Relaxed point defects in Cu2Ga3Al3TeS9 (P1)

Each is one defect in a periodic cell, named by the atoms that it adds and removes. Nearby atoms may have rearranged, and its site needn't be the most stable one. Unless it was free, the lattice is the bulk crystal's, which may come from another functional.

One S vacancy (Al9Cu6Ga9S26Te3, charge +2), relaxed in r2SCAN:
53
Lattice="0.1601 -8.657 -4.9127 -0.0494 2.1937 -9.8321 11.8797 -0.0074 0.0046" pbc="T T T"
S 4.404 -5.255 -13.856
S 7.701 -6.474 -13.167
Ga 2.617 -4.327 -12.726
S 3.052 -2.073 -12.242
Al 9.416 -6.441 -11.734
S 6.482 -3.232 -11.542
S 10.047 -4.381 -11.157
Ga 1.259 -0.97 -11.247
S 1.899 -5.344 -10.839
Al 4.81 -2.055 -10.655
S 5.411 0.09 -10.388
S 5.454 -6.421 -10.314
Cu 8.291 -3.36 -10.155
S 8.84 -7.524 -9.738
S 8.76 -1.093 -9.607
Cu 3.67 -5.338 -9.406
Cu 3.664 1.144 -9.373
Te 0.488 -2.45 -9.27
S 4.252 -3.208 -8.814
Al 6.999 -6.42 -8.712
Al 6.851 0.081 -8.698
Ga 10.614 -7.562 -8.207
S 7.624 -4.337 -8.207
Ga 10.506 -1.147 -7.994
S 11.066 1.087 -7.767
S 11.112 -5.362 -7.724
Ga 2.583 -2.196 -7.728
S 2.952 -6.442 -7.474
S 2.989 0.11 -7.372
S 6.412 -7.591 -6.881
S 6.296 -1.11 -6.889
Al 9.256 -4.346 -6.727
Ga 1.181 -5.271 -6.44
Ga 1.148 1.223 -6.45
S 9.897 -2.261 -6.138
Al 4.725 -6.359 -6.049
S 1.863 -3.229 -5.833
Cu 8.207 -0.829 -5.82
Al 4.755 0.113 -5.781
Cu 8.011 -7.44 -5.252
S 5.452 -4.39 -5.325
S 8.746 -5.314 -4.664
Te 0.41 -0.291 -4.471
Te 0.552 -6.756 -4.429
Cu 3.672 -3.268 -4.438
S 4.245 -1.096 -3.957
Al 6.432 -5.762 -3.859
Ga 10.531 -5.447 -3.201
Ga 2.514 -0.12 -2.922
S 11.204 -3.199 -2.763
Al 9.845 -2.099 -1.368
S 9.628 0.047 -1.44
S 1.857 -1.041 -0.939

One S vacancy (Al9Cu6Ga9S26Te3, charge -2), loosely relaxed in r2SCAN:
53
Lattice="0.1601 -8.657 -4.9127 -0.0494 2.1937 -9.8321 11.8797 -0.0074 0.0046" pbc="T T T"
S 4.266 -5.34 -13.732
S 7.755 -6.547 -13.176
Ga 2.576 -4.279 -12.677
S 3.075 -2.082 -12.193
Al 9.426 -6.456 -11.714
S 6.461 -3.243 -11.744
S 10.015 -4.406 -11.161
S 1.91 -5.407 -10.779
Al 4.836 -2.074 -10.725
S 5.46 -6.47 -10.251
S 5.378 0.053 -10.255
Cu 8.202 -3.345 -10.237
S 8.72 -1.122 -9.663
Te 0.497 -2.304 -9.493
Cu 3.676 -5.373 -9.326
Cu 3.595 1.135 -9.331
S 4.294 -3.219 -8.855
Al 7.025 -6.515 -8.658
Al 6.924 0.012 -8.657
S 7.669 -4.42 -8.257
Ga 10.522 -1.173 -8.16
Ga 10.588 -7.711 -8.14
Ga 2.526 -2.212 -7.892
S 11.173 -5.493 -7.728
S 11.074 1.062 -7.719
S 3.076 -6.392 -7.307
S 2.994 0.062 -7.338
S 6.484 -7.621 -6.786
Al 9.333 -4.396 -6.789
S 6.351 -1.104 -6.799
Ga 1.142 1.172 -6.419
Ga 1.204 -5.308 -6.336
S 9.92 -2.285 -6.288
S 1.879 -3.204 -5.941
Al 4.876 -6.421 -5.759
Al 4.75 0.064 -5.755
Cu 8.327 -7.749 -5.375
S 5.391 -4.293 -5.398
Cu 8.128 -1.168 -5.351
S 8.79 -5.474 -4.822
S 8.686 1.046 -4.801
Cu 3.602 -3.258 -4.392
Te 0.473 -0.322 -4.411
Te 0.368 -6.395 -4.182
S 4.179 -1.075 -3.915
Al 6.978 -4.365 -3.836
S 7.578 -2.25 -3.403
Ga 10.297 -4.812 -2.878
Ga 2.538 -0.028 -2.754
Ga 0.874 -2.867 -2.031
Al 9.307 -2.514 -2.018
S 9.887 -0.338 -1.46
S 1.851 -0.967 -0.878

One S vacancy (Al9Cu6Ga9S26Te3, charge +1, atomic moments summing to 0.4 μB), loosely relaxed in r2SCAN:
53
Lattice="0.1601 -8.657 -4.9127 -0.0494 2.1937 -9.8321 11.8797 -0.0074 0.0046" pbc="T T T"
S 4.393 -5.254 -13.856
S 7.692 -6.482 -13.169
Ga 2.596 -4.296 -12.745
S 3.012 -2.06 -12.216
Al 9.408 -6.432 -11.738
S 6.481 -3.211 -11.557
Ga 1.116 -0.949 -11.26
S 10.037 -4.371 -11.183
S 1.897 -5.337 -10.855
Al 10.29 0.199 -10.871
Al 4.792 -2.054 -10.672
S 5.412 0.081 -10.38
S 5.449 -6.423 -10.321
Cu 8.293 -3.339 -10.162
S 8.837 -7.519 -9.746
S 8.78 -1.086 -9.614
Cu 3.666 -5.331 -9.419
Cu 3.672 1.141 -9.364
Te 0.468 -2.466 -9.256
S 4.25 -3.206 -8.819
Al 7 -6.429 -8.72
Al 6.907 0.05 -8.732
Ga 10.584 -7.565 -8.164
S 7.631 -4.348 -8.22
Ga 10.452 -1.177 -7.987
S 11.104 -5.349 -7.733
Ga 2.561 -2.209 -7.742
S 11.047 1.074 -7.745
S 2.95 -6.435 -7.484
S 2.97 0.105 -7.374
S 6.392 -7.595 -6.892
S 6.301 -1.104 -6.903
Al 9.246 -4.349 -6.717
Ga 1.165 -5.276 -6.442
Ga 1.127 1.227 -6.44
Al 4.717 -6.362 -6.052
S 9.889 -2.278 -6.101
S 1.872 -3.24 -5.832
Cu 8.202 -0.836 -5.813
Al 4.754 0.112 -5.809
Cu 7.999 -7.44 -5.261
S 5.444 -4.4 -5.319
S 8.735 -5.324 -4.674
Te 0.544 -6.792 -4.454
Te 0.398 -0.276 -4.455
Cu 3.663 -3.286 -4.411
S 4.247 -1.098 -3.986
Al 6.434 -5.793 -3.868
Ga 10.544 -5.417 -3.223
S 11.193 -3.219 -2.853
Ga 2.527 -0.12 -2.931
S 9.563 0.052 -1.475
S 1.903 -1.049 -0.964

One S vacancy (Al9Cu6Ga9S26Te3, charge -1, atomic moments summing to 0.7 μB), loosely relaxed in r2SCAN:
53
Lattice="0.1601 -8.657 -4.9127 -0.0494 2.1937 -9.8321 11.8797 -0.0074 0.0046" pbc="T T T"
S 4.232 -5.369 -13.755
S 7.749 -6.531 -13.181
Ga 2.543 -4.318 -12.69
S 3.085 -2.092 -12.229
Al 9.423 -6.416 -11.726
S 6.428 -3.252 -11.748
S 9.999 -4.34 -11.195
S 1.889 -5.419 -10.78
Al 4.84 -2.072 -10.701
S 5.463 -6.466 -10.252
S 5.364 0.061 -10.265
Cu 8.18 -3.331 -10.249
S 8.852 -7.585 -9.729
S 8.702 -1.106 -9.682
Te 0.474 -2.382 -9.428
Cu 3.56 1.124 -9.352
Cu 3.664 -5.395 -9.338
S 4.276 -3.241 -8.86
Al 7.031 -6.5 -8.659
Al 6.911 0.031 -8.657
S 7.67 -4.402 -8.258
Ga 10.486 -1.132 -8.172
Ga 10.575 -7.687 -8.141
Ga 2.551 -2.211 -7.861
S 11.174 -5.48 -7.73
S 11.071 1.083 -7.742
S 3.072 -6.425 -7.315
S 2.98 0.057 -7.334
S 6.504 -7.614 -6.784
Al 9.332 -4.378 -6.789
S 6.354 -1.099 -6.804
Ga 1.21 -5.326 -6.356
Ga 1.118 1.157 -6.422
S 9.924 -2.261 -6.304
S 1.868 -3.217 -5.938
Al 4.88 -6.431 -5.771
Al 4.762 0.07 -5.754
Cu 8.336 -7.719 -5.364
S 5.393 -4.305 -5.396
Cu 8.132 -1.163 -5.349
S 8.819 -5.442 -4.793
Cu 3.613 -3.243 -4.426
Te 0.441 -0.339 -4.408
Te 0.367 -6.429 -4.211
S 4.193 -1.078 -3.911
Al 6.974 -4.364 -3.828
S 7.575 -2.244 -3.4
Ga 10.383 -4.775 -2.922
Ga 2.519 -0.045 -2.812
Al 9.29 -2.447 -2.001
Ga 1.108 -3.051 -1.742
S 9.903 -0.303 -1.444
S 1.823 -1.008 -0.904

One S vacancy (Al9Cu6Ga9S26Te3, charge -3, atomic moments summing to 0.5 μB), loosely relaxed in r2SCAN:
53
Lattice="0.1601 -8.657 -4.9127 -0.0494 2.1937 -9.8321 11.8797 -0.0074 0.0046" pbc="T T T"
S 4.307 -5.366 -13.742
S 7.727 -6.577 -13.173
Ga 2.601 -4.295 -12.713
S 3.053 -2.114 -12.206
Al 9.397 -6.503 -11.706
S 6.493 -3.257 -11.734
S 10.02 -4.501 -11.127
S 1.908 -5.417 -10.806
Al 4.819 -2.113 -10.772
S 5.455 -6.483 -10.263
S 5.364 0.011 -10.257
Cu 8.235 -3.366 -10.23
S 8.721 -1.127 -9.659
Te 0.475 -2.26 -9.572
Cu 3.585 1.121 -9.356
Cu 3.663 -5.388 -9.346
S 4.279 -3.233 -8.876
Al 7.016 -6.522 -8.662
Al 6.925 -0.023 -8.669
S 7.662 -4.429 -8.25
Ga 10.503 -1.214 -8.175
Ga 10.57 -7.625 -8.112
Ga 2.492 -2.225 -7.95
S 11.189 -5.414 -7.762
S 11.047 1.023 -7.719
S 3.097 -6.38 -7.311
S 2.974 0.047 -7.35
S 6.432 -7.624 -6.802
Al 9.327 -4.399 -6.777
S 6.356 -1.114 -6.783
Ga 1.116 1.166 -6.428
Ga 1.203 -5.322 -6.344
S 9.92 -2.292 -6.285
S 1.868 -3.205 -5.976
Al 4.737 0.051 -5.766
Al 4.892 -6.389 -5.738
Cu 8.223 -7.652 -5.344
S 5.438 -4.271 -5.332
Cu 8.128 -1.198 -5.311
S 8.798 -5.463 -4.826
S 8.667 1.028 -4.787
Cu 3.581 -3.272 -4.398
Te 0.445 -0.289 -4.384
Te 0.452 -6.567 -4.27
S 4.164 -1.083 -3.927
Al 7.068 -4.331 -3.782
S 7.775 -2.257 -3.314
Ga 10.442 -4.882 -2.857
Ga 2.541 -0.024 -2.746
Ga 0.501 -2.698 -2.049
Al 9.604 -2.395 -1.934
S 9.814 -0.103 -1.393
S 1.836 -0.977 -0.896

One Te vacancy (Al9Cu6Ga9S27Te2, charge +2), loosely relaxed in r2SCAN:
53
Lattice="0.1601 -8.657 -4.9127 -0.0494 2.1937 -9.8321 11.8797 -0.0074 0.0046" pbc="T T T"
S 4.17 -5.449 -13.877
S 7.689 -6.504 -13.157
Ga 9.924 -3.016 -12.746
Ga 3.127 -4.4 -12.287
S 3.041 -2.09 -12.232
Al 9.386 -6.545 -11.749
S 6.373 -3.261 -11.728
Ga 1.137 -1.007 -11.296
S 10.148 -4.491 -11.168
S 1.758 -5.359 -10.828
Al 4.842 -2.009 -10.636
Cu 8.304 -3.312 -10.411
S 5.427 -6.432 -10.264
S 5.366 0.105 -10.281
S 8.706 -1.064 -9.719
Cu 3.593 -5.347 -9.398
Cu 3.487 1.011 -9.389
Te 0.467 -2.454 -9.293
S 4.249 -3.225 -8.831
Al 7.027 -6.438 -8.686
Al 6.879 0.046 -8.635
S 7.739 -4.338 -8.342
Ga 10.563 -7.678 -8.168
Ga 10.449 -1.086 -8.165
Ga 2.576 -2.164 -7.767
S 11.081 1.119 -7.819
S 11.163 -5.488 -7.622
S 3.107 -6.502 -7.363
S 2.985 0.084 -7.324
Ga 1.379 -5.163 -6.882
S 6.484 -7.578 -6.831
Al 9.325 -4.268 -6.786
S 6.344 -1.114 -6.799
Ga 1.103 1.155 -6.465
S 9.934 -2.193 -6.276
S 1.836 -3.269 -5.868
Al 4.924 -6.384 -5.778
Al 4.782 0.078 -5.735
S 5.411 -4.26 -5.403
Cu 8.219 -7.69 -5.341
Cu 8.107 -1.156 -5.331
S 8.73 -5.449 -4.79
S 8.669 1.066 -4.81
Te 0.416 -0.317 -4.453
Cu 3.625 -3.242 -4.447
S 4.215 -1.115 -3.907
Al 6.912 -4.281 -3.761
S 7.647 -2.214 -3.333
Ga 2.483 -0.148 -2.88
S 11.112 -3.263 -2.83
Al 9.298 -2.099 -1.853
S 9.925 -0.026 -1.319
S 1.74 -1.09 -0.953

One Te vacancy (Al9Cu6Ga9S27Te2, charge -2), relaxed in r2SCAN:
53
Lattice="0.1601 -8.657 -4.9127 -0.0494 2.1937 -9.8321 11.8797 -0.0074 0.0046" pbc="T T T"
S 4.179 -5.327 -13.852
Ga 2.236 -4.186 -13.354
S 7.691 -6.565 -13.165
Ga 10.994 -3.679 -13.152
Al 9.351 -6.484 -11.672
S 6.342 -3.256 -11.711
Ga 1.087 -0.868 -11.359
S 1.826 -5.252 -11.207
S 9.906 -4.442 -11.146
Al 4.702 -2.086 -10.741
S 5.445 -6.421 -10.252
Cu 8.121 -3.33 -10.254
S 5.291 0.029 -10.27
S 8.689 -1.095 -9.728
S 8.865 -7.596 -9.646
Cu 3.52 -5.323 -9.569
Te 0.447 -2.429 -9.355
Cu 3.531 1.136 -9.344
S 4.173 -3.231 -8.875
Al 7.039 -6.47 -8.657
Al 6.874 0.005 -8.688
S 7.766 -4.408 -8.215
Ga 10.425 -1.126 -8.168
Ga 10.634 -7.547 -8.045
S 11.003 1.094 -7.781
Ga 2.498 -2.238 -7.741
S 3.138 -6.38 -7.417
S 11.337 -5.495 -7.291
S 2.951 0.072 -7.336
S 6.525 -7.618 -6.811
S 6.348 -1.087 -6.796
Al 9.386 -4.395 -6.667
Ga 1.084 1.279 -6.499
S 9.899 -2.221 -6.283
Al 4.921 -6.419 -5.837
Ga 1.531 -5.493 -5.81
S 1.824 -3.201 -5.817
Al 4.754 0.114 -5.774
Cu 8.269 -7.62 -5.294
S 5.425 -4.293 -5.332
Cu 8.115 -1.148 -5.299
S 8.815 -5.434 -4.715
Cu 3.636 -3.188 -4.421
Te 0.448 -0.172 -4.446
S 4.227 -1.031 -3.918
Al 7.021 -4.36 -3.748
S 7.629 -2.234 -3.316
Ga 2.538 0.01 -2.86
S 11.153 -3.262 -2.814
S 2.947 -4.233 -2.453
Al 9.361 -2.196 -1.917
S 9.896 -0.093 -1.323
S 1.78 -0.978 -0.946

One Te vacancy (Al9Cu6Ga9S27Te2, charge +1, atomic moments summing to 0.7 μB), loosely relaxed in r2SCAN:
53
Lattice="0.1601 -8.657 -4.9127 -0.0494 2.1937 -9.8321 11.8797 -0.0074 0.0046" pbc="T T T"
S 4.133 -5.439 -13.933
S 7.718 -6.497 -13.15
Ga 9.589 -2.867 -12.519
Ga 3.412 -4.372 -12.168
S 3.047 -2.053 -12.216
Al 9.418 -6.522 -11.733
S 6.258 -3.301 -11.726
Ga 1.115 -0.976 -11.339
S 10.19 -4.537 -11.128
S 1.817 -5.32 -10.876
Al 4.803 -1.961 -10.63
Cu 8.24 -3.365 -10.405
S 5.437 -6.449 -10.281
S 5.389 0.129 -10.269
S 8.706 -1.073 -9.711
Cu 3.626 -5.311 -9.427
Cu 3.499 0.998 -9.372
Te 0.465 -2.44 -9.323
S 4.251 -3.19 -8.813
Al 7.035 -6.462 -8.695
Al 6.912 0.061 -8.633
S 7.708 -4.36 -8.34
Ga 10.56 -7.698 -8.161
Ga 10.446 -1.102 -8.161
Ga 2.545 -2.162 -7.765
S 11.087 1.101 -7.823
S 11.159 -5.499 -7.642
S 3.112 -6.476 -7.392
S 2.982 0.082 -7.319
S 6.465 -7.603 -6.854
Ga 1.36 -5.166 -6.884
Al 9.298 -4.301 -6.782
S 6.346 -1.11 -6.811
Ga 1.111 1.205 -6.47
S 9.923 -2.217 -6.284
S 1.832 -3.279 -5.862
Al 4.939 -6.378 -5.792
Al 4.776 0.065 -5.748
Cu 8.211 -7.698 -5.361
S 5.424 -4.267 -5.37
Cu 8.1 -1.172 -5.329
S 8.751 -5.476 -4.861
S 8.672 1.044 -4.809
Te 0.432 -0.296 -4.473
Cu 3.623 -3.252 -4.44
S 4.201 -1.112 -3.917
Al 6.991 -4.334 -3.768
S 7.632 -2.221 -3.343
S 11.165 -3.253 -2.854
Ga 2.481 -0.133 -2.874
Al 9.334 -2.162 -1.9
S 9.898 -0.067 -1.335
S 1.76 -1.073 -0.94

One Te vacancy (Al9Cu6Ga9S27Te2, charge -1, atomic moments summing to 0.7 μB), loosely relaxed in r2SCAN:
53
Lattice="0.1601 -8.657 -4.9127 -0.0494 2.1937 -9.8321 11.8797 -0.0074 0.0046" pbc="T T T"
S 4.229 -5.357 -13.842
S 7.689 -6.545 -13.177
Ga 2.346 -4.232 -13.24
Al 9.384 -6.483 -11.738
S 6.362 -3.26 -11.712
S 9.967 -4.395 -11.266
Ga 1.133 -0.927 -11.321
S 1.812 -5.265 -11.175
Al 4.733 -2.099 -10.695
Cu 8.181 -3.328 -10.305
S 5.304 0.024 -10.264
S 5.406 -6.425 -10.243
S 8.888 -7.556 -9.693
S 8.697 -1.083 -9.726
Cu 3.505 -5.323 -9.527
Te 0.446 -2.471 -9.33
Cu 3.526 1.118 -9.346
S 4.192 -3.251 -8.834
Al 7.039 -6.462 -8.694
Al 6.872 0.013 -8.672
S 7.804 -4.395 -8.296
Ga 10.443 -1.12 -8.173
Ga 10.632 -7.555 -8.071
S 11.038 1.098 -7.813
Ga 2.493 -2.3 -7.699
S 3.069 -6.391 -7.317
S 11.333 -5.498 -7.308
S 2.948 0.025 -7.328
S 6.531 -7.595 -6.837
S 6.354 -1.088 -6.787
Al 9.406 -4.354 -6.737
Ga 1.102 1.251 -6.507
S 9.91 -2.204 -6.283
Al 4.919 -6.419 -5.838
S 1.806 -3.258 -5.757
Al 4.749 0.097 -5.759
Ga 1.404 -5.537 -5.705
Cu 8.258 -7.641 -5.318
S 5.432 -4.288 -5.349
Cu 8.127 -1.119 -5.311
S 8.778 -5.419 -4.781
Te 0.445 -0.184 -4.456
Cu 3.644 -3.201 -4.412
S 4.223 -1.042 -3.898
Al 6.985 -4.326 -3.735
Ga 10.757 -5.583 -3.389
S 7.639 -2.218 -3.331
S 11.167 -3.246 -2.814
Ga 2.527 -0.002 -2.847
S 2.998 -4.255 -2.428
Al 9.337 -2.184 -1.901
S 9.903 -0.088 -1.335
S 1.771 -1.018 -0.939

One Te vacancy (Al9Cu6Ga9S27Te2, charge -3, atomic moments summing to 0.7 μB), loosely relaxed in r2SCAN:
53
Lattice="0.1601 -8.657 -4.9127 -0.0494 2.1937 -9.8321 11.8797 -0.0074 0.0046" pbc="T T T"
S 4.405 -5.391 -13.773
S 7.745 -6.549 -13.203
Ga 2.402 -4.354 -13.189
S 2.981 -2.018 -12.19
Al 9.422 -6.429 -11.746
S 6.373 -3.203 -11.708
S 10.006 -4.354 -11.372
Ga 1.163 -0.887 -11.295
S 1.912 -5.353 -11.012
Al 4.727 -2.077 -10.668
Cu 8.23 -3.327 -10.351
S 5.427 -6.439 -10.308
S 5.329 0.035 -10.24
S 8.849 -7.552 -9.746
S 8.724 -1.069 -9.733
Cu 3.567 -5.416 -9.376
Te 0.467 -2.469 -9.332
Cu 3.549 1.145 -9.318
S 4.187 -3.255 -8.814
Al 7.014 -6.45 -8.734
Al 6.906 0.021 -8.674
S 7.65 -4.346 -8.351
Ga 10.468 -1.113 -8.174
Ga 10.583 -7.498 -8.13
S 11.072 1.099 -7.775
S 11.152 -5.407 -7.579
Ga 2.483 -2.35 -7.633
S 3.101 -6.425 -7.299
S 2.949 0.005 -7.323
S 6.53 -7.578 -6.871
Al 9.287 -4.375 -6.836
S 6.353 -1.088 -6.803
Ga 1.131 1.221 -6.416
S 9.853 -2.231 -6.333
Al 4.893 -6.45 -5.821
Al 4.737 0.088 -5.774
S 1.755 -3.291 -5.733
Ga 1.126 -5.642 -5.426
Cu 8.26 -7.603 -5.346
S 5.376 -4.295 -5.338
Cu 8.114 -1.125 -5.315
S 8.726 -5.373 -4.832
Cu 3.589 -3.204 -4.393
Te 0.426 -0.229 -4.403
S 4.213 -1.046 -3.915
Al 6.973 -4.315 -3.771
Ga 10.943 -5.64 -3.63
S 7.653 -2.207 -3.327
S 11.188 -3.215 -2.757
Ga 2.552 0.029 -2.824
Al 9.376 -2.155 -1.909
S 9.899 -0.039 -1.37
S 1.799 -0.978 -0.902

One Ga vacancy (Al9Cu6Ga8S27Te3, charge -3), loosely relaxed in r2SCAN:
53
Lattice="0.1601 -8.657 -4.9127 -0.0494 2.1937 -9.8321 11.8797 -0.0074 0.0046" pbc="T T T"
S 4.325 -5.365 -13.741
S 7.714 -6.552 -13.176
Ga 2.657 -4.283 -12.674
S 2.996 -2.109 -12.184
Al 9.399 -6.482 -11.733
S 6.435 -3.236 -11.71
S 9.961 -4.391 -11.236
S 1.887 -5.385 -10.798
Al 4.739 -2.09 -10.736
S 5.455 -6.455 -10.264
Cu 8.201 -3.286 -10.245
S 5.323 0.033 -10.242
S 8.836 -7.579 -9.717
S 8.714 -1.064 -9.694
Te 0.558 -2.148 -9.561
Cu 3.661 -5.347 -9.351
Cu 3.506 1.153 -9.379
S 4.259 -3.206 -8.822
Al 7.014 -6.488 -8.673
Al 6.891 -0.003 -8.676
S 7.7 -4.398 -8.272
Ga 10.608 -7.628 -8.165
Ga 10.563 -1.196 -8.208
Ga 2.426 -2.256 -7.863
S 11.19 -5.412 -7.744
S 11.048 1.065 -7.689
S 3.111 -6.398 -7.339
S 2.981 0.062 -7.33
S 6.455 -7.592 -6.81
Al 9.36 -4.338 -6.798
S 6.35 -1.079 -6.786
Ga 1.259 -5.324 -6.388
Ga 1.145 1.174 -6.398
S 9.903 -2.236 -6.3
S 1.866 -3.243 -5.865
Al 4.863 -6.403 -5.756
Al 4.718 0.073 -5.755
S 5.43 -4.285 -5.37
Cu 8.221 -7.654 -5.335
Cu 8.118 -1.165 -5.316
S 8.787 -5.434 -4.813
Te 0.55 -6.791 -4.406
Te 0.47 -0.292 -4.386
Cu 3.619 -3.289 -4.344
S 4.172 -1.082 -3.93
Al 6.969 -4.326 -3.76
S 7.557 -2.212 -3.342
Ga 10.577 -5.35 -3.239
S 11.076 -3.253 -2.765
Ga 2.534 -0.113 -2.679
Al 9.3 -2.234 -1.951
S 9.817 -0.089 -1.414
S 1.786 -1.079 -0.925

One Ga vacancy (Al9Cu6Ga8S27Te3, charge -2, atomic moments summing to 0.7 μB), loosely relaxed in r2SCAN:
53
Lattice="0.1601 -8.657 -4.9127 -0.0494 2.1937 -9.8321 11.8797 -0.0074 0.0046" pbc="T T T"
S 4.34 -5.38 -13.717
S 7.725 -6.55 -13.165
Ga 2.656 -4.277 -12.652
S 3.01 -2.1 -12.2
Al 9.409 -6.474 -11.72
S 6.464 -3.237 -11.713
S 9.978 -4.381 -11.218
S 1.887 -5.385 -10.784
Al 4.757 -2.121 -10.748
S 5.444 -6.476 -10.239
Cu 8.214 -3.28 -10.229
S 5.331 0.01 -10.231
S 8.833 -7.578 -9.718
S 8.713 -1.05 -9.71
Te 0.61 -2.018 -9.641
Cu 3.524 1.197 -9.434
Cu 3.653 -5.368 -9.321
S 4.269 -3.224 -8.827
Al 7.016 -6.49 -8.658
Al 6.903 -0.001 -8.65
S 7.696 -4.396 -8.267
Ga 10.585 -7.625 -8.163
Ga 10.558 -1.16 -8.241
Ga 2.459 -2.236 -7.893
S 11.195 -5.41 -7.776
S 11.066 1.08 -7.694
S 3.08 -6.453 -7.321
S 2.977 0.068 -7.308
S 6.459 -7.621 -6.808
Al 9.369 -4.332 -6.812
S 6.349 -1.09 -6.771
Ga 1.234 -5.324 -6.398
Ga 1.138 1.172 -6.37
S 9.93 -2.224 -6.338
S 1.856 -3.238 -5.921
Al 4.872 -6.432 -5.764
Al 4.721 0.053 -5.728
S 5.407 -4.311 -5.377
Cu 8.226 -7.67 -5.332
Cu 8.139 -1.177 -5.33
S 8.779 -5.438 -4.831
Te 0.561 -6.754 -4.359
Cu 3.595 -3.286 -4.378
Te 0.448 -0.319 -4.362
S 4.168 -1.108 -3.888
Al 6.966 -4.324 -3.775
S 7.531 -2.204 -3.36
Ga 10.525 -5.341 -3.226
S 11.067 -3.247 -2.783
Ga 2.502 -0.15 -2.703
Al 9.28 -2.228 -1.975
S 9.825 -0.098 -1.41
S 1.763 -1.057 -0.811

One Al vacancy (Al8Cu6Ga9S27Te3, charge -3), loosely relaxed in r2SCAN:
53
Lattice="0.1601 -8.657 -4.9127 -0.0494 2.1937 -9.8321 11.8797 -0.0074 0.0046" pbc="T T T"
S 4.271 -5.414 -13.764
S 7.712 -6.517 -13.181
Ga 2.556 -4.362 -12.751
S 3.053 -2.118 -12.241
S 6.419 -3.243 -11.753
Al 9.371 -6.447 -11.722
Ga 1.111 -1.026 -11.456
S 9.954 -4.351 -11.227
S 1.89 -5.402 -10.814
Al 4.856 -2.08 -10.695
S 5.457 -6.456 -10.232
Cu 8.16 -3.233 -10.214
S 5.342 0.037 -10.237
S 8.841 -7.56 -9.727
S 8.718 -1.062 -9.69
Cu 3.645 -5.394 -9.337
Te 0.458 -2.378 -9.347
Cu 3.532 1.075 -9.34
S 4.249 -3.241 -8.849
Al 6.989 -0.004 -8.696
Al 7.048 -6.503 -8.647
S 7.707 -4.403 -8.253
Ga 10.331 -1.131 -8.166
Ga 10.508 -7.564 -8.029
S 11.2 -5.321 -7.783
Ga 2.536 -2.225 -7.805
S 11.041 1.081 -7.713
S 3.081 -6.449 -7.323
S 2.964 0.055 -7.309
S 6.481 -7.615 -6.787
Al 9.355 -4.309 -6.76
S 6.351 -1.076 -6.82
Ga 1.203 -5.336 -6.411
Ga 1.087 1.164 -6.395
S 9.922 -2.217 -6.247
S 1.855 -3.25 -5.881
Al 4.907 -6.427 -5.753
Al 4.785 0.074 -5.759
Cu 8.309 -7.617 -5.362
S 5.421 -4.316 -5.353
Cu 8.063 -1.209 -5.286
S 8.804 -5.379 -4.78
Te 0.526 -6.884 -4.454
Cu 3.631 -3.251 -4.43
Te 0.372 -0.248 -4.387
S 4.188 -1.079 -3.926
Al 7.015 -4.132 -3.731
S 7.633 -2.15 -3.31
Ga 10.59 -5.37 -3.248
S 11.27 -3.274 -2.953
Ga 2.476 -0.076 -2.876
S 9.936 0.018 -1.328
S 1.832 -1.151 -0.987

One Al vacancy (Al8Cu6Ga9S27Te3, charge -2, atomic moments summing to 0.8 μB), loosely relaxed in r2SCAN:
53
Lattice="0.1601 -8.657 -4.9127 -0.0494 2.1937 -9.8321 11.8797 -0.0074 0.0046" pbc="T T T"
S 4.281 -5.409 -13.758
S 7.713 -6.508 -13.186
Ga 2.567 -4.379 -12.731
S 3.039 -2.126 -12.236
Al 9.375 -6.446 -11.726
S 6.418 -3.24 -11.74
Ga 1.099 -1.023 -11.453
S 9.952 -4.355 -11.214
S 1.886 -5.399 -10.802
Al 4.837 -2.082 -10.686
S 5.35 0.039 -10.255
S 5.455 -6.445 -10.244
Cu 8.16 -3.222 -10.214
S 8.838 -7.552 -9.723
S 8.728 -1.053 -9.703
Cu 3.648 -5.384 -9.334
Te 0.45 -2.38 -9.337
Cu 3.541 1.079 -9.35
S 4.249 -3.233 -8.834
Al 7.039 -6.48 -8.657
Al 7.003 0.011 -8.72
S 7.697 -4.385 -8.252
Ga 10.342 -1.11 -8.181
Ga 10.525 -7.554 -8.051
S 11.197 -5.324 -7.772
Ga 2.529 -2.224 -7.797
S 11.049 1.086 -7.711
S 3.084 -6.443 -7.32
S 2.968 0.059 -7.319
S 6.483 -7.591 -6.788
Al 9.349 -4.315 -6.771
S 6.354 -1.059 -6.832
Ga 1.209 -5.332 -6.394
Ga 1.095 1.166 -6.392
S 9.906 -2.212 -6.254
S 1.846 -3.243 -5.871
Al 4.768 0.09 -5.762
Al 4.893 -6.419 -5.75
Cu 8.335 -7.608 -5.39
S 5.421 -4.302 -5.348
Cu 8.013 -1.313 -5.273
S 8.809 -5.376 -4.766
Te 0.535 -6.893 -4.451
Cu 3.621 -3.251 -4.422
Te 0.388 -0.245 -4.383
S 4.199 -1.079 -3.927
Al 7.003 -4.203 -3.737
S 7.647 -2.158 -3.311
Ga 10.618 -5.394 -3.225
S 11.27 -3.286 -2.972
Ga 2.493 -0.075 -2.855
S 9.903 -0.009 -1.36
S 1.831 -1.154 -0.978
